Relaxed crystal structures

K2CoPd2S4 (Fmmm), relaxed in r2SCAN:
{"group": "Fmmm", "cell": {"a": 6.258, "b": 9.991, "c": 13.178}, "sites": [["K", "8i", 0, 0, 0.3419], ["Co", "4a", 0, 0, 0], ["Pd", "8e", 0.25, 0.25, 0], ["S", "16m", 0, 0.161, 0.1154]]}

KPdF3 (Pnma), relaxed in HSE06:
{"group": "Pnma", "cell": {"a": 6.035, "b": 8.544, "c": 6.018}, "sites": [["K", "4c", 0.0272, 0.25, 0.996], ["Pd", "4b", 0, 0, 0.5], ["F", "4c", 0.4892, 0.25, 0.0542], ["F", "8d", 0.2839, 0.0284, 0.7159]]}

RbKPd2F6 (Pmn21), relaxed in r2SCAN:
{"group": "Pmn2_1", "cell": {"a": 8.544, "b": 6.036, "c": 6.07}, "sites": [["K", "2a", 0, 0.754, 0.997], ["Rb", "2a", 0, 0.252, 0.4987], ["Pd", "4b", 0.7501, 0.7498, 0.4987], ["F", "2a", 0, 0.2488, 0.0239], ["F", "2a", 0, 0.7498, 0.4633], ["F", "4b", 0.7646, 0.0028, 0.7459], ["F", "4b", 0.7335, 0.4918, 0.2569]]}

K2NiPdF6 (Fm-3m), relaxed in r2SCAN:
{"group": "Fm-3m", "cell": {"a": 8.257}, "sites": [["K", "8c", 0.25, 0.25, 0.25], ["Ni", "4a", 0, 0, 0], ["Pd", "4b", 0.5, 0.5, 0.5], ["F", "24e", 0.239, 0, 0]]}

K2PdF4 (I4/mmm), relaxed in r2SCAN:
{"group": "I4/mmm", "cell": {"a": 4.259, "c": 13.161}, "sites": [["K", "4e", 0, 0, 0.3576], ["Pd", "2a", 0, 0, 0], ["F", "4c", 0, 0.5, 0], ["F", "4e", 0, 0, 0.1635]]}

K2Fe2PdO5 (Imma), relaxed in r2SCAN:
{"group": "Imma", "cell": {"a": 5.944, "b": 11.842, "c": 9.839}, "sites": [["K", "4b", 0, 0, 0.5], ["K", "4e", 0, 0.25, 0.9054], ["Fe", "8h", 0, -0.0003, 0.1861], ["Pd", "4c", 0.25, 0.25, 0.25], ["O", "4a", 0, 0, 0], ["O", "8h", 0, 0.1383, 0.2829], ["O", "8g", 0.25, 0.9229, 0.25]]}

K2Fe2PdO5 (R32), relaxed in r2SCAN:
{"group": "R32", "cell": {"a": 5.6, "c": 51.009}, "sites": [["K", "6c", 0, 0, 0.0348], ["K", "6c", 0, 0, 0.3895], ["K", "6c", 0, 0, 0.4581], ["Fe", "6c", 0, 0, 0.6777], ["Fe", "6c", 0, 0, 0.7496], ["Fe", "6c", 0, 0, 0.1021], ["Pd", "9e", 0.5003, 0, 0.5], ["O", "9d", 0.3704, 0, 0], ["O", "6c", 0, 0, 0.7135], ["O", "18f", 0.3234, 0.0306, 0.0908], ["O", "6c", 0, 0, 0.141], ["O", "6c", 0, 0, 0.8097]]}
